Relaxed crystal structures

GdCrB4 (Pbam), relaxed in r2SCAN+rVV10:
{"group": "Pbam", "cell": {"a": 5.965, "b": 11.519, "c": 3.474}, "sites": [["Gd", "4g", 0.1238, 0.1514, 0], ["Cr", "4g", 0.1259, 0.4175, 0], ["B", "4h", 0.025, 0.6906, 0.5], ["B", "4h", 0.1126, 0.5463, 0.5], ["B", "4h", 0.1386, 0.9677, 0.5], ["B", "4h", 0.219, 0.8157, 0.5]]}

CeMo6S8 (R-3), relaxed in r2SCAN+rVV10:
{"group": "R-3", "cell": {"a": 9.102, "c": 11.465}, "sites": [["Ce", "3a", 0, 0, 0], ["Mo", "18f", 0.0162, 0.1755, 0.4034], ["S", "6c", 0, 0, 0.2425], ["S", "18f", -0.0004, 0.3747, 0.2498]]}
